Relaxed structures from a DFT study of these cases:
- solid Ga(C13H20N2O2)Cl (C13H20N2O2 has SMILES CC([O-])=CC(C)=NCCCN=C(C)C=C(C)[O-]); molecular crystal, 2 formula units per primitive cell
- gaseous Ga(C13H20N2O2)Cl (C13H20N2O2 has SMILES CC([O-])=CC(C)=NCCCN=C(C)C=C(C)[O-]); 2 formula units per primitive cell

They can include metastable forms, forms that only their symmetry keeps from distorting, and reference structures, such as a clean host or a free molecule. Many lattices were held, and may come from another functional.

The crystal (Ga(C13H20N2O2)Cl), relaxed in rev-vdW-DF2 with the lattice free:
{"group": "P-1", "cell": {"a": 7.391, "b": 8.618, "c": 12.384, "alpha": 72.66, "beta": 75.95, "gamma": 76.59}, "sites": [["C", "2i", 0.0712, 0.2827, 0.0009], ["C", "2i", 0.0798, 0.1559, 0.617], ["C", "2i", 0.0821, 0.7799, 0.0035], ["C", "2i", 0.0841, 0.9179, 0.3342], ["C", "2i", 0.1832, 0.3814, 0.9067], ["C", "2i", 0.1888, 0.8822, 0.8977], ["C", "2i", 0.2382, 0.5477, 0.5898], ["C", "2i", 0.2475, 0.0616, 0.5529], ["C", "2i", 0.2578, 0.3802, 0.5661], ["C", "2i", 0.2579, 0.8385, 0.2854], ["C", "2i", 0.269, 0.536, 0.7098], ["C", "2i", 0.3519, 0.4238, 0.9324], ["C", "2i", 0.4213, 0.9295, 0.2316], ["Cl", "2i", 0.2439, 0.3527, 0.2643], ["Ga", "2i", 0.0779, 0.6117, 0.2438], ["H", "2i", 0.0749, 0.0445, 0.338], ["H", "2i", 0.0985, 0.6211, 0.5748], ["H", "2i", 0.1113, 0.2544, 0.0848], ["H", "2i", 0.1237, 0.9065, 0.8221], ["H", "2i", 0.1938, 0.0005, 0.9134], ["H", "2i", 0.2143, 0.9464, 0.5479], ["H", "2i", 0.2401, 0.6614, 0.7237], ["H", "2i", 0.2714, 0.3965, 0.4727], ["H", "2i", 0.2906, 0.136, 0.4646], ["H", "2i", 0.3367, 0.8187, 0.8806], ["H", "2i", 0.342, 0.3988, 0.0257], ["H", "2i", 0.3439, 0.6158, 0.526], ["H", "2i", 0.3663, 0.5535, 0.8919], ["H", "2i", 0.3699, 0.0318, 0.5963], ["H", "2i", 0.3891, 0.2996, 0.5913], ["H", "2i", 0.4085, 0.0384, 0.2634], ["H", "2i", 0.419, 0.4848, 0.715], ["H", "2i", 0.4234, 0.9724, 0.1377], ["H", "2i", 0.4432, 0.1537, 0.7569], ["H", "2i", 0.4838, 0.3496, 0.8968], ["N", "2i", 0.0911, 0.3026, 0.6277], ["N", "2i", 0.1466, 0.4321, 0.8009], ["O", "2i", 0.1483, 0.759, 0.097], ["O", "2i", 0.289, 0.6856, 0.2804]]}

A free molecule (13 C, 1 Cl, 1 Ga, 20 H, 2 N and 2 O atoms), relaxed in rev-vdW-DF2:
39
pbc="F F F"
H -0.315 -2.205 -3.32
H 1.785 3.536 0.984
H 3.052 -2.266 -2.742
H 2.535 -3.855 -2.159
H 1.795 -3.172 -3.646
H 4.002 1.763 -0.934
H 3.314 3.412 -0.768
H 2.79 2.324 -2.095
H -3.235 -2.251 -1.72
H -3.054 -0.521 -2.053
H -2.471 -1.726 -3.238
H -1.268 3.389 2.39
H -0.211 2.721 3.643
H 0.374 4.046 2.598
H -3.059 -1.655 0.386
H -2.792 0.088 0.18
H -2.138 1.394 2.328
H -1.06 0.562 3.473
H -1.375 -1.574 2.339
H -2.96 -0.829 2.597
Cl 1.462 -1.527 2.438
O 1.521 -2.053 -0.556
O 1.685 0.558 -0.497
C -0.118 -1.971 -2.274
C 1.407 2.527 0.824
C 1.151 -2.273 -1.771
C 2.001 1.784 -0.183
C -1.21 -1.52 -1.503
C 0.314 2.116 1.634
N -1.105 -1.148 -0.226
N -0.235 0.917 1.551
C 2.181 -2.934 -2.647
C 3.09 2.372 -1.036
C -2.564 -1.501 -2.169
C -0.222 3.127 2.618
C -2.321 -0.85 0.541
C -1.375 0.597 2.413
C -2.019 -0.733 2.032
Ga 0.647 -0.666 0.567

A free molecule (13 C, 1 Cl, 1 Ga, 20 H, 2 N and 2 O atoms), relaxed in rev-vdW-DF2:
39
pbc="F F F"
H -0.321 -2.194 -3.34
H 1.833 3.503 1.044
H 3.044 -2.292 -2.737
H 2.5 -3.875 -2.164
H 1.783 -3.178 -3.655
H 4.038 1.721 -0.873
H 3.373 3.379 -0.699
H 2.851 2.314 -2.045
H -3.249 -2.212 -1.765
H -3.053 -0.482 -2.089
H -2.47 -1.686 -3.275
H 0.416 4.015 2.652
H -1.236 3.386 2.428
H -0.192 2.683 3.673
H -3.09 -1.604 0.335
H -2.79 0.136 0.148
H -2.141 1.409 2.321
H -1.084 0.548 3.463
H -1.423 -1.57 2.305
H -2.999 -0.803 2.555
Cl 1.416 -1.557 2.429
O 1.5 -2.057 -0.566
O 1.69 0.551 -0.487
C -0.128 -1.961 -2.294
C 1.438 2.504 0.864
C 1.135 -2.275 -1.783
C 2.027 1.766 -0.15
C -1.221 -1.498 -1.53
C 0.331 2.101 1.659
N -1.121 -1.126 -0.253
N -0.24 0.914 1.552
C 2.163 -2.947 -2.652
C 3.137 2.345 -0.982
C -2.569 -1.464 -2.206
C -0.194 3.105 2.656
C -2.34 -0.813 0.505
C -1.391 0.6 2.401
C -2.051 -0.716 2
Ga 0.629 -0.67 0.558
